Relaxed crystal structures

Sm6WO12 (R-3), relaxed in HSE06:
{"group": "R-3", "cell": {"a": 9.979, "c": 9.565}, "sites": [["Sm", "18f", 0.0445, 0.2559, 0.6444], ["W", "3a", 0, 0, 0], ["O", "18f", 0.0351, 0.2252, 0.4024], ["O", "18f", 0.0382, 0.1788, 0.8907]]}

Sm6MoO12 (R-3), relaxed in HSE06:
{"group": "R-3", "cell": {"a": 9.964, "c": 9.566}, "sites": [["Sm", "18f", 0.045, 0.2565, 0.6444], ["Mo", "3a", 0, 0, 0], ["O", "18f", 0.0355, 0.2254, 0.4026], ["O", "18f", 0.0386, 0.1786, 0.8911]]}
